Relaxed point defects in Be2SnSiAs4 (I-4)

Each is one defect in a periodic cell, named by the atoms that it adds and removes. Nearby atoms may have rearranged, and its site needn't be the most stable one. Unless it was free, the lattice is the bulk crystal's, which may come from another functional.

Cr in place of one Si atom (As24Be12CrSi5Sn6, charge +2, atomic moments summing to 2 μB), relaxed in r2SCAN:
48
Lattice="2.737 -8.211 -5.4868 2.737 8.211 -5.4868 8.211 -2.737 5.4868" pbc="T T T"
Be 5.474 -0.012 -10.951
Be 5.455 -2.714 -8.22
Si 8.198 -0.007 -8.207
Be 5.47 2.733 -8.221
As 4 -3.916 -6.939
As 6.934 -1.557 -6.941
As 4.006 1.547 -6.934
Sn 5.474 -5.473 -5.466
Be 2.733 -2.74 -5.462
Be 8.213 -2.728 -5.474
Sn 5.489 0.01 -5.462
Sn 10.942 0.001 -5.465
Sn 5.458 5.462 -5.456
As 3.925 -6.97 -4.046
As 7.027 -3.986 -4.035
As 12.487 -3.988 -4.042
As 3.925 -1.492 -4.04
As 9.406 -1.499 -4.04
As 7.095 1.446 -4.049
As 3.868 4.022 -4.032
Be 8.222 -5.466 -2.754
Cr 5.481 2.717 -2.778
Si 5.471 -2.737 -2.734
Si 10.96 -2.735 -2.734
Be 2.718 -0.04 -2.749
Be 8.239 -0.022 -2.74
Si 10.938 2.734 -2.734
As 6.756 -6.661 -1.482
As 4.203 -4.294 -1.464
As 9.686 -4.295 -1.466
As 1.255 -1.185 -1.464
As 6.74 -1.182 -1.456
As 4.183 1.16 -1.489
As 9.673 1.186 -1.475
As 6.752 4.31 -1.484
Be 5.492 -5.481 -0.008
Sn 8.225 -2.729 0.016
Be 5.484 -0.033 0.035
Be 10.935 0.014 -0.012
Sn 8.209 2.745 -0.003
As 9.76 -6.726 1.446
As 6.673 -4.225 1.421
As 6.657 1.247 1.442
As 4.273 -1.253 1.451
As 9.764 -1.248 1.457
Be 5.498 -2.739 2.753
Si 8.208 0.004 2.752
As 6.942 -1.552 4.025

Cr in place of one Si atom (As24Be12CrSi5Sn6, atomic moments summing to 2 μB), relaxed in r2SCAN:
48
Lattice="2.737 -8.211 -5.4868 2.737 8.211 -5.4868 8.211 -2.737 5.4868" pbc="T T T"
Be 5.455 -2.715 -8.211
Si 8.211 0 -8.227
As 4 -3.926 -6.932
As 6.946 -1.546 -6.928
As 4.005 1.55 -6.922
Sn 5.473 -5.488 -5.494
Be 8.208 -2.725 -5.48
Sn 5.484 0.008 -5.464
Sn 5.462 5.47 -5.474
As 3.924 -6.964 -4.033
As 7.016 -3.998 -4.043
As 12.493 -3.986 -4.033
As 3.922 -1.492 -4.04
As 9.404 -1.484 -4.033
As 7.084 1.453 -4.043
As 3.876 4.022 -4.034
Be 8.221 -5.479 -2.769
Be 2.714 -0.026 -2.762
Cr 5.483 2.733 -2.76
Be 2.741 -5.479 -2.744
Si 5.468 -2.746 -2.743
Si 10.953 -2.734 -2.727
Be 8.229 -0.023 -2.731
Si 10.948 2.734 -2.74
As 6.753 -6.662 -1.463
As 9.686 -4.291 -1.456
As 4.19 1.156 -1.456
As 9.674 1.192 -1.457
As 9.688 -9.751 -1.443
As 4.208 -4.29 -1.438
As 1.262 -1.192 -1.445
As 6.738 -1.202 -1.448
As 6.759 4.32 -1.443
Sn 8.212 -8.206 0.003
Be 5.499 -5.483 -0.031
Be 10.944 -5.486 -0.012
Sn 8.215 -2.745 -0.002
Be 5.463 -0.03 -0.01
Be 10.929 0.008 -0.018
Sn 8.208 2.746 -0.001
As 6.67 -4.226 1.449
As 9.753 -1.254 1.447
As 6.659 1.242 1.43
As 9.76 -6.732 1.459
As 4.284 -1.266 1.464
Be 5.494 -2.728 2.741
Si 8.209 0.005 2.741
Be 8.211 -2.741 5.476

Cr in place of one Si atom (As24Be12CrSi5Sn6, charge -2, atomic moments summing to 3.2 μB), loosely relaxed in r2SCAN:
48
Lattice="2.737 -8.211 -5.4868 2.737 8.211 -5.4868 8.211 -2.737 5.4868" pbc="T T T"
Be 5.509 -2.763 -8.242
Si 8.213 -0.029 -8.221
Be 5.461 2.727 -8.214
As 4.033 -3.924 -6.917
As 6.964 -1.573 -6.916
As 3.989 1.556 -6.906
Sn 5.484 -5.543 -5.485
Be 2.748 -2.735 -5.504
Be 8.273 -2.711 -5.475
Sn 5.532 0.037 -5.472
Sn 5.415 5.433 -5.459
As 7.023 -3.991 -4.062
As 3.932 -1.465 -4.057
As 7.081 1.514 -4.107
As 3.855 3.956 -4.091
As 3.905 -6.975 -3.998
As 12.533 -3.989 -3.995
As 9.406 -1.449 -4
Be 8.238 -5.48 -2.8
Si 5.465 -2.739 -2.759
Be 8.179 0.04 -2.777
Si 10.974 -2.721 -2.736
Be 2.697 -0.031 -2.732
Cr 5.48 2.733 -2.674
Si 10.914 2.723 -2.739
Be 8.251 5.475 -2.696
As 6.782 -6.666 -1.498
As 4.206 -4.282 -1.453
As 9.69 -4.278 -1.461
As 1.243 -1.213 -1.466
As 6.714 -1.18 -1.457
As 9.613 1.196 -1.463
As 9.723 -9.735 -1.446
As 4.115 1.079 -1.405
As 6.828 4.378 -1.387
Be 5.514 -5.503 -0.068
Sn 8.213 -8.214 -0.005
Sn 8.199 -2.727 -0.012
Be 5.398 -0.055 0.009
Be 0.014 -0.014 -0.003
Be 10.889 0.033 -0.048
Sn 8.207 2.803 0.012
As 6.654 -4.224 1.429
As 9.757 -1.253 1.436
As 6.668 1.237 1.415
As 9.755 -6.723 1.452
As 4.277 -1.321 1.489
Si 8.23 0.026 2.742

Cr in place of one Si atom (As24Be12CrSi5Sn6, charge -1, atomic moments summing to 2.7 μB), relaxed in r2SCAN:
48
Lattice="2.737 -8.211 -5.4868 2.737 8.211 -5.4868 8.211 -2.737 5.4868" pbc="T T T"
Be 5.483 -2.729 -8.228
Si 8.219 0.001 -8.218
Be 5.472 2.727 -8.217
As 4.011 -3.911 -6.94
As 6.947 -1.537 -6.922
As 4.005 1.544 -6.904
Sn 5.47 -5.523 -5.523
Be 8.247 -2.717 -5.505
Sn 5.511 0.029 -5.439
Sn 5.448 5.445 -5.442
As 7.015 -4.003 -4.076
As 3.918 -1.495 -4.053
As 3.925 -6.961 -4.016
As 12.502 -3.988 -4.023
As 9.406 -1.474 -4.02
As 7.071 1.505 -4.033
As 3.894 3.976 -4.011
Be 8.221 -5.478 -2.792
Si 5.46 -2.757 -2.76
Be 2.649 -0.084 -2.75
Si 10.963 -2.73 -2.728
Be 8.207 0.005 -2.75
Si 10.921 2.708 -2.733
Cr 5.483 2.727 -2.597
As 9.735 -9.714 -1.451
As 6.767 -6.653 -1.465
As 9.682 -4.288 -1.466
As 6.72 -1.201 -1.468
As 4.084 1.054 -1.484
As 6.849 4.418 -1.47
As 4.207 -4.292 -1.435
As 1.23 -1.24 -1.439
As 9.654 1.171 -1.442
Sn 8.218 -8.21 0
Be 5.498 -5.493 -0.022
Be 10.943 -5.485 -0.022
Sn 8.204 -2.738 -0.022
Be 0.009 -0.005 -0.004
Be 5.418 -0.034 -0.036
Be 10.936 0.014 0
Sn 8.205 2.787 -0.023
As 6.671 -4.219 1.442
As 9.749 -1.268 1.439
As 6.654 1.253 1.397
As 9.759 -6.732 1.463
As 4.29 -1.267 1.472
Si 8.224 0.034 2.717
Be 5.558 -2.683 2.75

Cr in place of one Si atom (As24Be12CrSi5Sn6, charge +1, atomic moments summing to 1.4 μB), relaxed in r2SCAN:
48
Lattice="2.737 -8.211 -5.4868 2.737 8.211 -5.4868 8.211 -2.737 5.4868" pbc="T T T"
Be 5.456 -2.72 -8.215
Si 8.202 -0.012 -8.207
Be 5.47 2.729 -8.223
As 4 -3.928 -6.936
As 6.938 -1.562 -6.928
As 4.001 1.539 -6.925
Sn 5.469 -5.488 -5.469
Be 8.208 -2.734 -5.47
Sn 5.484 0.003 -5.462
Sn 10.939 -0.007 -5.471
Sn 5.457 5.453 -5.461
As 3.923 -6.981 -4.037
As 7.019 -3.998 -4.031
As 12.488 -3.994 -4.033
As 3.922 -1.502 -4.042
As 9.4 -1.498 -4.029
As 7.078 1.448 -4.04
As 3.874 4.008 -4.023
Be 8.215 -5.483 -2.759
Be 2.707 -0.051 -2.757
Cr 5.483 2.721 -2.756
Si 5.461 -2.748 -2.732
Si 10.954 -2.742 -2.732
Be 8.23 -0.026 -2.739
Si 10.938 2.726 -2.737
As 6.751 -6.67 -1.463
As 9.682 -4.301 -1.462
As 6.736 -1.194 -1.454
As 4.181 1.156 -1.485
As 9.669 1.181 -1.464
As 6.754 4.308 -1.466
As 9.679 -9.765 -1.446
As 4.202 -4.3 -1.445
As 1.253 -1.202 -1.448
Be 5.492 -5.488 -0.024
Be 10.937 -5.491 0.011
Sn 8.214 -2.745 0.013
Be 5.474 -0.042 0.022
Be 10.928 0.005 -0.01
Sn 8.208 2.741 0
Be 10.943 5.456 0.002
As 6.665 -4.232 1.438
As 6.655 1.239 1.441
As 9.755 -6.738 1.457
As 4.271 -1.265 1.461
As 9.752 -1.258 1.457
Be 5.498 -2.74 2.745
Si 8.202 -0.006 2.752
